Relaxed crystal structures

LaCuCdAs2 (P3m1), relaxed in HSE06:
{"group": "P3m1", "cell": {"a": 4.313, "c": 7.232}, "sites": [["La", "1a", 0, 0, 0], ["Cu", "1b", "1/3", "2/3", 0.306], ["Cd", "1c", "2/3", "1/3", 0.6076], ["As", "1b", "1/3", "2/3", 0.7514], ["As", "1c", "2/3", "1/3", 0.2424]]}

CaCd2Sb2 (P-3m1), relaxed in HSE06:
{"group": "P-3m1", "cell": {"a": 4.693, "c": 7.614}, "sites": [["Ca", "1a", 0, 0, 0], ["Cd", "2d", "1/3", "2/3", 0.6308], ["Sb", "2d", "1/3", "2/3", 0.2378]]}

Mg2CdSb2 (P3m1), relaxed in HSE06:
{"group": "P3m1", "cell": {"a": 4.566, "c": 7.304}, "sites": [["Mg", "1a", 0, 0, 0], ["Mg", "1b", "1/3", "2/3", 0.3658], ["Cd", "1c", "2/3", "1/3", 0.6179], ["Sb", "1b", "1/3", "2/3", 0.7724], ["Sb", "1c", "2/3", "1/3", 0.2148]]}

LiYCdAs2 (P3m1), relaxed in HSE06:
{"group": "P3m1", "cell": {"a": 4.273, "c": 6.975}, "sites": [["Y", "1a", 0, 0, 0], ["Li", "1b", "1/3", "2/3", 0.3482], ["Cd", "1c", "2/3", "1/3", 0.6023], ["As", "1b", "1/3", "2/3", 0.7592], ["As", "1c", "2/3", "1/3", 0.2212]]}

Be2CdAs2 (P-3m1), relaxed in HSE06:
{"group": "P-3m1", "cell": {"a": 3.807, "c": 6.681}, "sites": [["Cd", "1a", 0, 0, 0], ["Be", "2d", "1/3", "2/3", 0.6231], ["As", "2d", "1/3", "2/3", 0.2742]]}

CaBe4CdAs4 (P-3m1), relaxed in HSE06:
{"group": "P-3m1", "cell": {"a": 3.841, "c": 13.45}, "sites": [["Cd", "1a", 0, 0, 0], ["Ca", "1b", 0, 0, 0.5], ["As", "2d", "1/3", "2/3", 0.1345], ["Be", "2d", "1/3", "2/3", 0.8162], ["Be", "2d", "1/3", "2/3", 0.3085], ["As", "2d", "1/3", "2/3", 0.6434]]}

MgBe4CdAs4 (P-3m1), relaxed in HSE06:
{"group": "P-3m1", "cell": {"a": 3.791, "c": 13.092}, "sites": [["Cd", "1a", 0, 0, 0], ["Mg", "1b", 0, 0, 0.5], ["As", "2d", "1/3", "2/3", 0.1398], ["Be", "2d", "1/3", "2/3", 0.8074], ["Be", "2d", "1/3", "2/3", 0.3176], ["As", "2d", "1/3", "2/3", 0.6298]]}

MgBe4CdAs4 (R3m), relaxed in HSE06:
{"group": "R3m", "cell": {"a": 3.802, "c": 40.92}, "sites": [["Mg", "3a", 0, 0, 0], ["Cd", "3a", 0, 0, 0.159], ["As", "3a", 0, 0, 0.3769], ["As", "3a", 0, 0, 0.7837], ["As", "3a", 0, 0, 0.6267], ["As", "3a", 0, 0, 0.2207], ["Be", "3a", 0, 0, 0.7257], ["Be", "3a", 0, 0, 0.433], ["Be", "3a", 0, 0, 0.2775], ["Be", "3a", 0, 0, 0.5661]]}

MgBe4CdAs4 (R3m), relaxed in HSE06:
{"group": "R3m", "cell": {"a": 3.789, "c": 39.707}, "sites": [["Mg", "3a", 0, 0, 0], ["Cd", "3a", 0, 0, 0.1661], ["As", "3a", 0, 0, 0.7097], ["As", "3a", 0, 0, 0.4523], ["As", "3a", 0, 0, 0.291], ["As", "3a", 0, 0, 0.5478], ["Be", "3a", 0, 0, 0.3934], ["Be", "3a", 0, 0, 0.7686], ["Be", "3a", 0, 0, 0.6063], ["Be", "3a", 0, 0, 0.2327]]}

SrBe4CdAs4 (P-3m1), relaxed in HSE06:
{"group": "P-3m1", "cell": {"a": 3.876, "c": 13.727}, "sites": [["Cd", "1a", 0, 0, 0], ["Sr", "1b", 0, 0, 0.5], ["As", "2d", "1/3", "2/3", 0.1307], ["Be", "2d", "1/3", "2/3", 0.8218], ["Be", "2d", "1/3", "2/3", 0.3009], ["As", "2d", "1/3", "2/3", 0.6527]]}

MgBe4CdAs4 (R-3m), relaxed in HSE06:
{"group": "R-3m", "cell": {"a": 3.797, "c": 43.095}, "sites": [["Mg", "3a", 0, 0, 0], ["Cd", "3b", 0, 0, 0.5], ["As", "6c", 0, 0, 0.7067], ["As", "6c", 0, 0, 0.4421], ["Be", "6c", 0, 0, 0.3866], ["Be", "6c", 0, 0, 0.7636]]}

Mg5CdSb4 (P3m1), relaxed in HSE06:
{"group": "P3m1", "cell": {"a": 4.566, "c": 14.513}, "sites": [["Mg", "1a", 0, 0, 0], ["Mg", "1a", 0, 0, 0.5038], ["Mg", "1b", "1/3", "2/3", 0.1855], ["Cd", "1c", "2/3", "1/3", 0.3122], ["Sb", "1b", "1/3", "2/3", 0.3904], ["Sb", "1c", "2/3", "1/3", 0.1096], ["Mg", "1b", "1/3", "2/3", 0.6845], ["Mg", "1c", "2/3", "1/3", 0.8176], ["Sb", "1b", "1/3", "2/3", 0.8865], ["Sb", "1c", "2/3", "1/3", 0.6154]]}
